Relaxed structures from a DFT study of these cases:
- Ag (Fm-3m)
- pseudomorphic Ag on Nb(100)

They can include metastable forms and reference structures, such as a clean host or a free molecule. Learned potentials proposed many of the starting structures, and made any amorphous part.

A clean slab (Nb10), relaxed in r2SCAN+rVV10 with the first 2 atoms held:
10
Lattice="3.2937 0 0 0 3.2937 0 0 0 36.8" pbc="T T F"
Nb 0 0 2
Nb 1.647 1.647 3.647
Nb 0 0 5.251
Nb 1.647 1.647 6.945
Nb 0 0 8.58
Nb 1.647 1.647 10.238
Nb 0 0 11.86
Nb 1.647 1.647 13.55
Nb 0 0 15.192
Nb 1.647 1.647 16.637

Whole layers (AgNb10), relaxed in r2SCAN+rVV10 with the first 2 atoms held:
11
Lattice="3.2937 0 0 0 3.2937 0 0 0 36.8" pbc="T T F"
Nb 0 0 2
Nb 1.647 1.647 3.647
Nb 3.293 3.293 5.249
Nb 1.643 1.643 6.946
Nb 3.287 3.287 8.584
Nb 1.637 1.637 10.235
Nb 3.28 3.28 11.861
Nb 1.63 1.63 13.56
Nb 3.276 3.276 15.188
Nb 1.627 1.627 16.691
Ag 3.274 3.274 18.442

A clean slab (Nb10), relaxed in PBEsol with the first 2 atoms held:
10
Lattice="3.2714 0 0 0 3.2714 0 0 0 36.5509" pbc="T T F"
Nb 0 0 1.986
Nb 1.636 1.636 3.622
Nb 0 0 5.217
Nb 1.636 1.636 6.898
Nb 0 0 8.518
Nb 1.636 1.636 10.169
Nb 0 0 11.776
Nb 1.636 1.636 13.451
Nb 0 0 15.084
Nb 1.636 1.636 16.521

Whole layers (AgNb10), relaxed in PBEsol with the first 2 atoms held:
11
Lattice="3.2714 0 0 0 3.2714 0 0 0 36.5509" pbc="T T F"
Nb 0 0 1.986
Nb 1.636 1.636 3.622
Nb 0 0 5.214
Nb 1.634 1.634 6.897
Nb 3.268 3.268 8.521
Nb 1.63 1.63 10.165
Nb 3.264 3.264 11.777
Nb 1.626 1.626 13.462
Nb 3.26 3.26 15.077
Nb 1.623 1.623 16.583
Ag 3.259 3.259 18.304

A clean slab (Nb10), relaxed in rev-vdW-DF2 with the first 2 atoms held:
10
Lattice="3.2925 0 0 0 3.2925 0 0 0 36.7867" pbc="T T F"
Nb 0 0 1.999
Nb 1.646 1.646 3.646
Nb 0 0 5.253
Nb 1.646 1.646 6.944
Nb 0 0 8.574
Nb 1.646 1.646 10.236
Nb 0 0 11.853
Nb 1.646 1.646 13.537
Nb 0 0 15.181
Nb 1.646 1.646 16.632

Whole layers (AgNb10), relaxed in rev-vdW-DF2 with the first 2 atoms held:
11
Lattice="3.2925 0 0 0 3.2925 0 0 0 36.7867" pbc="T T F"
Nb 0 0 1.999
Nb 1.646 1.646 3.646
Nb 0 0 5.251
Nb 1.646 1.646 6.943
Nb 0 0 8.577
Nb 1.646 1.646 10.233
Nb 3.291 3.291 11.855
Nb 1.643 1.643 13.548
Nb 3.289 3.289 15.178
Nb 1.641 1.641 16.686
Ag 3.288 3.288 18.455

A clean slab (Nb10), relaxed in RPBE with the first 2 atoms held:
10
Lattice="3.3291 0 0 0 3.3291 0 0 0 37.1956" pbc="T T F"
Nb 0 0 2.022
Nb 1.665 1.665 3.686
Nb 0 0 5.307
Nb 1.665 1.665 7.017
Nb 0 0 8.666
Nb 1.665 1.665 10.343
Nb 0 0 11.979
Nb 1.665 1.665 13.682
Nb 0 0 15.345
Nb 1.665 1.665 16.797

Whole layers (AgNb10), relaxed in RPBE with the first 2 atoms held:
11
Lattice="3.3291 0 0 0 3.3291 0 0 0 37.1956" pbc="T T F"
Nb 0 0 2.022
Nb 1.665 1.665 3.686
Nb 0 0 5.305
Nb 1.662 1.662 7.017
Nb 3.324 3.324 8.669
Nb 1.656 1.656 10.342
Nb 3.318 3.318 11.982
Nb 1.651 1.651 13.695
Nb 3.314 3.314 15.344
Nb 1.648 1.648 16.855
Ag 3.312 3.312 18.694

Whole layers (Ag2Nb10), relaxed in r2SCAN+rVV10 with the first 2 atoms held:
12
Lattice="3.2937 0 0 0 3.2937 0 0 0 36.8" pbc="T T F"
Nb 0 0 2
Nb 1.647 1.647 3.647
Nb 3.292 3.292 5.249
Nb 1.64 1.64 6.943
Nb 3.281 3.281 8.581
Nb 1.63 1.63 10.231
Nb 3.273 3.273 11.856
Nb 1.624 1.624 13.561
Nb 3.27 3.27 15.179
Nb 1.622 1.622 16.699
Ag 3.269 3.269 18.412
Ag 1.622 1.622 19.916

Whole layers (Ag2Nb10), relaxed in PBEsol with the first 2 atoms held:
12
Lattice="3.2714 0 0 0 3.2714 0 0 0 36.5509" pbc="T T F"
Nb 0 0 1.986
Nb 1.636 1.636 3.622
Nb 3.27 3.27 5.215
Nb 1.631 1.631 6.898
Nb 3.262 3.262 8.523
Nb 1.622 1.622 10.166
Nb 3.254 3.254 11.779
Nb 1.617 1.617 13.471
Nb 3.251 3.251 15.077
Nb 1.615 1.615 16.599
Ag 3.25 3.25 18.287
Ag 1.615 1.615 19.78

Whole layers (Ag2Nb10), relaxed in rev-vdW-DF2 with the first 2 atoms held:
12
Lattice="3.2925 0 0 0 3.2925 0 0 0 36.7867" pbc="T T F"
Nb 0 0 1.999
Nb 1.646 1.646 3.646
Nb 3.292 3.292 5.253
Nb 1.643 1.643 6.945
Nb 3.286 3.286 8.58
Nb 1.637 1.637 10.236
Nb 3.281 3.281 11.858
Nb 1.634 1.634 13.559
Nb 3.279 3.279 15.179
Nb 1.632 1.632 16.704
Ag 3.279 3.279 18.428
Ag 1.632 1.632 19.981

Whole layers (Ag2Nb10), relaxed in RPBE with the first 2 atoms held:
12
Lattice="3.3291 0 0 0 3.3291 0 0 0 37.1956" pbc="T T F"
Nb 0 0 2.022
Nb 1.665 1.665 3.686
Nb 3.327 3.327 5.306
Nb 1.659 1.659 7.017
Nb 3.321 3.321 8.672
Nb 1.654 1.654 10.343
Nb 3.316 3.316 11.984
Nb 1.651 1.651 13.706
Nb 3.315 3.315 15.343
Nb 1.649 1.649 16.872
Ag 3.314 3.314 18.655
Ag 1.65 1.65 20.289

Whole layers (Ag3Nb10), relaxed in r2SCAN+rVV10 with the first 2 atoms held:
13
Lattice="3.2937 0 0 0 3.2937 0 0 0 36.8" pbc="T T F"
Nb 0 0 2
Nb 1.647 1.647 3.647
Nb 3.293 3.293 5.25
Nb 1.641 1.641 6.945
Nb 3.279 3.279 8.586
Nb 1.627 1.627 10.236
Nb 3.269 3.269 11.862
Nb 1.621 1.621 13.561
Nb 3.267 3.267 15.182
Nb 1.619 1.619 16.703
Ag 3.265 3.265 18.415
Ag 1.619 1.619 19.998
Ag 3.266 3.266 21.537

Whole layers (Ag3Nb10), relaxed in PBEsol with the first 2 atoms held:
13
Lattice="3.2714 0 0 0 3.2714 0 0 0 36.5509" pbc="T T F"
Nb 0 0 1.986
Nb 1.636 1.636 3.622
Nb 3.27 3.27 5.215
Nb 1.631 1.631 6.896
Nb 3.262 3.262 8.523
Nb 1.622 1.622 10.166
Nb 3.255 3.255 11.777
Nb 1.617 1.617 13.463
Nb 3.252 3.252 15.074
Nb 1.615 1.615 16.593
Ag 3.251 3.251 18.283
Ag 1.615 1.615 19.86
Ag 3.251 3.251 21.387

Whole layers (Ag3Nb10), relaxed in rev-vdW-DF2 with the first 2 atoms held:
13
Lattice="3.2925 0 0 0 3.2925 0 0 0 36.7867" pbc="T T F"
Nb 0 0 1.999
Nb 1.646 1.646 3.646
Nb 3.291 3.291 5.252
Nb 1.64 1.64 6.942
Nb 3.279 3.279 8.578
Nb 1.627 1.627 10.233
Nb 3.269 3.269 11.854
Nb 1.62 1.62 13.549
Nb 3.265 3.265 15.173
Nb 1.618 1.618 16.696
Ag 3.264 3.264 18.415
Ag 1.618 1.618 20.033
Ag 3.264 3.264 21.619

Whole layers (Ag3Nb10), relaxed in RPBE with the first 2 atoms held:
13
Lattice="3.3291 0 0 0 3.3291 0 0 0 37.1956" pbc="T T F"
Nb 0 0 2.022
Nb 1.665 1.665 3.686
Nb 0.001 0.001 5.306
Nb 1.668 1.668 7.015
Nb 0.006 0.006 8.67
Nb 1.673 1.673 10.341
Nb 0.009 0.009 11.981
Nb 1.674 1.674 13.696
Nb 0.01 0.01 15.338
Nb 1.677 1.677 16.867
Ag 0.012 0.012 18.641
Ag 1.677 1.677 20.343
Ag 0.012 0.012 22.017

Whole layers (AgNb10, net moment 2.3 μB), relaxed in r2SCAN+rVV10 with the first 2 atoms held:
11
Lattice="3.2937 0 0 0 3.2937 0 0 0 36.8" pbc="T T F"
Nb 0 0 2
Nb 1.647 1.647 3.647
Nb 0 0 5.241
Nb 1.648 1.648 6.952
Nb 0.001 0.001 8.578
Nb 1.649 1.649 10.202
Nb 0.002 0.002 11.907
Nb 1.649 1.649 13.514
Nb 0.003 0.003 15.07
Ag 1.65 1.65 16.724
Nb 0.003 0.003 18.33

Whole layers (AgNb10, net moment 0.2 μB), relaxed in PBEsol with the first 2 atoms held:
11
Lattice="3.2714 0 0 0 3.2714 0 0 0 36.5509" pbc="T T F"
Nb 0 0 1.986
Nb 1.636 1.636 3.622
Nb 0 0 5.204
Nb 1.637 1.637 6.906
Nb 0.001 0.001 8.522
Nb 1.637 1.637 10.138
Nb 0.002 0.002 11.83
Nb 1.638 1.638 13.406
Nb 0.003 0.003 14.981
Ag 1.638 1.638 16.611
Nb 0.002 0.002 18.163

Whole layers (AgNb10, net moment 0.2 μB), relaxed in rev-vdW-DF2 with the first 2 atoms held:
11
Lattice="3.2925 0 0 0 3.2925 0 0 0 36.7867" pbc="T T F"
Nb 0 0 1.999
Nb 1.646 1.646 3.646
Nb 0 0 5.24
Nb 1.647 1.647 6.951
Nb 0.001 0.001 8.579
Nb 1.647 1.647 10.205
Nb 0.001 0.001 11.905
Nb 1.648 1.648 13.496
Nb 0.002 0.002 15.076
Ag 1.648 1.648 16.733
Nb 0.002 0.002 18.319

Whole layers (AgNb10, net moment 1.4 μB), relaxed in RPBE with the first 2 atoms held:
11
Lattice="3.3291 0 0 0 3.3291 0 0 0 37.1956" pbc="T T F"
Nb 0 0 2.022
Nb 1.665 1.665 3.686
Nb 0 0 5.297
Nb 1.665 1.665 7.025
Nb 0 0 8.67
Nb 1.665 1.665 10.311
Nb 0 0 12.031
Nb 1.665 1.665 13.649
Nb 0 0 15.225
Ag 1.665 1.665 16.944
Nb 0.001 0.001 18.596
